Relaxed structures: Cmc21 Si2N2O(110) on Pnma Mg2SiO4(010)

2 cells of Si2N2O(110) on 1 of Mg2SiO4(010), with [001] along [001]; the film is strained by −2.3% and −3.1% in the plane and +1.4% along its normal. The learned potential PET-MAD placed the film on the substrate, for up to three pairs of terminations. DFT then relaxed up to 6 Å on each side of the interface, with the rest of the substrate held and the rest of the film rigid, and the same atoms of each slab alone.

The strained slab of Cmc21 Si2N2O(110) alone (32 N, 16 O and 32 Si atoms), relaxed in r2SCAN+rVV10:
80
Lattice="4.7394 0 0 0 10.1157 0 0 0 30.72" pbc="T T F"
N 3.635 2.789 6.683
N 3.635 7.847 6.683
Si 0.408 3.137 7.062
Si 0.408 8.195 7.062
O 1.025 4.6 7.171
O 1.025 9.657 7.171
N 1.31 2.027 7.907
N 1.31 7.085 7.907
Si 2.998 2.208 8.111
Si 2.998 7.266 8.111
Si 0.602 0.56 8.398
Si 0.601 5.618 8.398
N 3.671 0.7 8.65
N 3.671 5.758 8.65
O 3.247 3.194 9.41
O 3.247 8.252 9.41
Si 2.971 4.729 9.838
Si 2.97 9.787 9.838
N 1.296 0.034 9.874
N 1.296 5.092 9.874
Si 0.598 0.28 11.429
N 3.668 4.998 11.384
Si 0.598 5.338 11.428
N 3.667 10.056 11.384
O 0.919 1.781 11.931
O 0.919 6.839 11.931
N 1.307 4.3 12.589
N 1.307 9.358 12.589
Si 2.971 4.494 12.873
Si 2.971 9.551 12.873
Si 0.603 2.836 13.115
Si 0.603 7.894 13.115
N 3.678 3.031 13.403
N 3.678 8.089 13.403
O 3.288 0.49 14.058
O 3.288 5.548 14.058
Si 2.971 1.99 14.564
N 1.301 2.331 14.605
Si 2.971 7.048 14.564
N 1.301 7.389 14.605
N 3.671 2.199 16.116
N 3.671 7.256 16.116
Si 0.601 2.54 16.157
Si 0.601 7.598 16.157
O 0.919 4.04 16.663
O 0.919 9.098 16.663
N 1.307 1.5 17.321
N 1.307 6.558 17.321
Si 2.971 1.694 17.606
Si 2.971 6.752 17.606
Si 0.603 0.036 17.848
Si 0.603 5.094 17.848
N 3.678 0.232 18.135
N 3.678 5.29 18.135
O 3.288 2.748 18.79
O 3.288 7.806 18.79
Si 2.968 4.251 19.293
N 1.299 4.586 19.334
Si 2.968 9.309 19.293
N 1.299 9.644 19.334
N 3.667 4.498 20.843
N 3.667 9.556 20.843
Si 0.601 4.856 20.878
Si 0.601 9.914 20.878
O 0.891 1.331 21.302
O 0.891 6.389 21.302
N 1.298 3.826 22.063
N 1.298 8.884 22.063
Si 2.97 3.968 22.317
Si 2.97 9.026 22.317
Si 0.627 2.319 22.597
Si 0.627 7.377 22.597
N 3.678 2.497 22.794
N 3.678 7.555 22.794
O 3.392 4.988 23.543
O 3.392 10.046 23.543
Si 2.776 1.395 23.647
Si 2.776 6.453 23.647
N 1.26 1.737 24.03
N 1.26 6.794 24.03
